Relaxed structures from a DFT study of these cases:
- Ru in place of one Ti atom in the top plane of the Ti(0001) surface
- Ru in place of one Ti atom 2.2 Å below the Ti(0001) surface
- Ru in place of one Ti atom 4.5 Å below the Ti(0001) surface

They can include metastable forms, forms that only their symmetry keeps from distorting, and reference structures, such as a clean host or a free molecule. Many lattices were held, and may come from another functional. Learned potentials proposed many of the starting structures, and made any amorphous part.

A slab (1 Ru and 41 Ti atoms), relaxed in rev-vdW-DF2 with the first 14 atoms held:
42
Lattice="7.7096 0 0 -3.8548 6.6767 0 0 0 25" pbc="T T F"
Ti 6.058 0.318 5.5
Ti 1.101 1.272 5.5
Ti 3.855 2.225 5.5
Ti -1.101 3.179 5.5
Ti 1.652 4.133 5.5
Ti 4.405 5.087 5.5
Ti -0.551 6.041 5.5
Ti 4.406 0.636 7.805
Ti -0.551 1.59 7.805
Ti 2.203 2.543 7.805
Ti 4.956 3.497 7.805
Ti 0 4.451 7.805
Ti 2.753 5.405 7.805
Ti -2.203 6.359 7.805
Ti 1.084 1.287 10.131
Ti 3.848 2.196 10.14
Ti -1.099 3.171 10.139
Ti 1.67 4.135 10.138
Ti 4.399 5.091 10.13
Ti -0.533 6.052 10.143
Ti 6.06 0.319 10.165
Ti 2.212 2.518 12.424
Ti 4.941 3.49 12.39
Ti -0.046 4.443 12.402
Ti -2.166 6.398 12.383
Ti 4.468 0.664 12.492
Ti -0.535 1.559 12.479
Ti 2.737 5.435 12.481
Ti 1.604 4.094 14.663
Ti 4.507 5.091 14.65
Ti 1.113 1.285 14.828
Ti 3.833 2.357 14.845
Ti -1.163 3.128 14.774
Ti -0.532 6.104 14.755
Ti 6.099 0.238 15.019
Ru 2.977 4.883 16.556
Ti 0.012 4.499 16.862
Ti -2.222 6.351 16.945
Ti 4.318 0.693 16.983
Ti -0.492 1.689 17.021
Ti 5.018 3.475 17.041
Ti 2.194 2.529 17.077

A slab (1 Ru and 41 Ti atoms), relaxed in rev-vdW-DF2 with the first 14 atoms held:
42
Lattice="7.7096 0 0 -3.8548 6.6767 0 0 0 25" pbc="T T F"
Ti 6.058 0.318 5.5
Ti 1.101 1.272 5.5
Ti 3.855 2.225 5.5
Ti -1.101 3.179 5.5
Ti 1.652 4.133 5.5
Ti 4.405 5.087 5.5
Ti -0.551 6.041 5.5
Ti 4.406 0.636 7.805
Ti -0.551 1.59 7.805
Ti 2.203 2.543 7.805
Ti 4.956 3.497 7.805
Ti 0 4.451 7.805
Ti 2.753 5.405 7.805
Ti -2.203 6.359 7.805
Ti 1.088 1.276 10.132
Ti 3.852 2.203 10.136
Ti -1.1 3.17 10.136
Ti 1.671 4.138 10.144
Ti 4.398 5.089 10.141
Ti -0.54 6.053 10.141
Ti 6.06 0.313 10.165
Ti 2.205 2.502 12.423
Ti 4.94 3.475 12.41
Ti -0.048 4.452 12.403
Ti -2.17 6.37 12.412
Ti 4.441 0.658 12.478
Ti -0.523 1.579 12.461
Ti 2.749 5.416 12.455
Ti 1.563 4.035 14.688
Ti 4.526 5.088 14.723
Ti 1.131 1.237 14.833
Ti 3.815 2.357 14.835
Ti -1.146 3.172 14.768
Ti -0.495 6.08 14.797
Ti 6.062 0.351 14.918
Ru 2.808 5.139 16.439
Ti -0.006 4.484 16.94
Ti 4.337 0.72 17.002
Ti -0.495 1.68 17.001
Ti 5.007 3.474 17.023
Ti -2.181 6.359 17.002
Ti 2.187 2.529 17.062

A slab (1 Ru and 41 Ti atoms), relaxed in rev-vdW-DF2 with the first 14 atoms held:
42
Lattice="7.7096 0 0 -3.8548 6.6767 0 0 0 25" pbc="T T F"
Ti 6.058 0.318 5.5
Ti 1.101 1.272 5.5
Ti 3.855 2.225 5.5
Ti -1.101 3.179 5.5
Ti 1.652 4.133 5.5
Ti 4.405 5.087 5.5
Ti -0.551 6.041 5.5
Ti 4.406 0.636 7.805
Ti -0.551 1.59 7.805
Ti 2.203 2.543 7.805
Ti 4.956 3.497 7.805
Ti 0 4.451 7.805
Ti 2.753 5.405 7.805
Ti -2.203 6.359 7.805
Ti 6.042 0.351 10.147
Ti 3.836 2.221 10.148
Ti -1.096 3.182 10.12
Ti 4.435 5.108 10.144
Ti 1.102 1.276 10.172
Ti 1.66 4.129 10.152
Ti -0.555 6.057 10.159
Ti -0.549 1.647 12.423
Ti 4.963 3.444 12.384
Ti -0.036 4.463 12.385
Ti 2.76 5.426 12.366
Ti 4.41 0.581 12.499
Ti 2.213 2.613 12.472
Ti -2.198 6.367 12.509
Ru -0.692 6.466 14.638
Ti 3.861 2.398 14.734
Ti 4.198 5.119 14.704
Ti 6.201 0.609 14.763
Ti 1.05 1.569 14.756
Ti 1.395 4.653 14.827
Ti -1.147 3.667 14.875
Ti 4.406 0.53 16.714
Ti -2.128 6.27 16.652
Ti 2.19 2.832 16.817
Ti -0.494 1.833 16.947
Ti 4.94 3.586 16.967
Ti 2.747 5.591 16.971
Ti -0.003 4.584 17.293

A slab (1 Ru and 41 Ti atoms), relaxed in rev-vdW-DF2 with the first 14 atoms held:
42
Lattice="7.7096 0 0 -3.8548 6.6767 0 0 0 25" pbc="T T F"
Ti 6.058 0.318 5.5
Ti 1.101 1.272 5.5
Ti 3.855 2.225 5.5
Ti -1.101 3.179 5.5
Ti 1.652 4.133 5.5
Ti 4.405 5.087 5.5
Ti -0.551 6.041 5.5
Ti 4.406 0.636 7.805
Ti -0.551 1.59 7.805
Ti 2.203 2.543 7.805
Ti 4.956 3.497 7.805
Ti 0 4.451 7.805
Ti 2.753 5.405 7.805
Ti -2.203 6.359 7.805
Ti 6.042 0.345 10.124
Ti 1.101 1.228 10.129
Ti 3.868 2.201 10.143
Ti 4.404 5.101 10.113
Ti -1.039 3.221 10.164
Ti 1.631 4.159 10.16
Ti -0.536 6.02 10.202
Ti -0.574 1.579 12.381
Ti 2.163 2.558 12.361
Ti 4.946 3.516 12.362
Ti 2.831 5.423 12.403
Ti 4.432 0.6 12.464
Ti -2.161 6.334 12.456
Ti 0.011 4.565 12.621
Ti 1.086 1.304 14.69
Ti 3.926 2.267 14.703
Ti -1.138 3.087 14.676
Ti 1.797 4.096 14.721
Ti 6.081 0.148 14.763
Ti 4.578 5.047 14.798
Ru -0.666 6.484 15.084
Ti -0.046 4.64 16.552
Ti 2.288 2.41 16.838
Ti -0.53 1.574 16.862
Ti 2.833 5.375 16.945
Ti 5.026 3.501 16.96
Ti 4.497 0.737 17.063
Ti -2.245 6.437 17.143

A slab (1 Ru and 41 Ti atoms), relaxed in rev-vdW-DF2 with the first 14 atoms held:
42
Lattice="7.7096 0 0 -3.8548 6.6767 0 0 0 25" pbc="T T F"
Ti 6.058 0.318 5.5
Ti 1.101 1.272 5.5
Ti 3.855 2.225 5.5
Ti -1.101 3.179 5.5
Ti 1.652 4.133 5.5
Ti 4.405 5.087 5.5
Ti -0.551 6.041 5.5
Ti 4.406 0.636 7.805
Ti -0.551 1.59 7.805
Ti 2.203 2.543 7.805
Ti 4.956 3.497 7.805
Ti 0 4.451 7.805
Ti 2.753 5.405 7.805
Ti -2.203 6.359 7.805
Ti 6.035 0.349 10.097
Ti 3.801 2.192 10.107
Ti 4.399 5.071 10.1
Ti -0.531 6.047 10.112
Ti 1.012 1.224 10.202
Ti -1.111 3.153 10.215
Ti 1.666 4.153 10.176
Ti 4.63 0.847 12.448
Ru -0.225 2.003 12.4
Ti 2.303 2.655 12.396
Ti 4.906 3.623 12.388
Ti 0.163 4.66 12.398
Ti 3.003 5.78 12.417
Ti -2.012 6.36 12.383
Ti 0.931 1.211 14.59
Ti -1.136 3.164 14.602
Ti 1.657 4.155 14.65
Ti 3.767 2.157 14.798
Ti 4.394 5.051 14.786
Ti -0.584 6.09 14.765
Ti 5.915 0.362 14.877
Ti 2.084 2.531 16.817
Ti -0.027 4.456 16.803
Ti -0.584 1.661 16.886
Ti 4.972 3.43 16.852
Ti 2.707 5.377 16.878
Ti -2.261 6.446 16.868
Ti 4.305 0.65 17.085
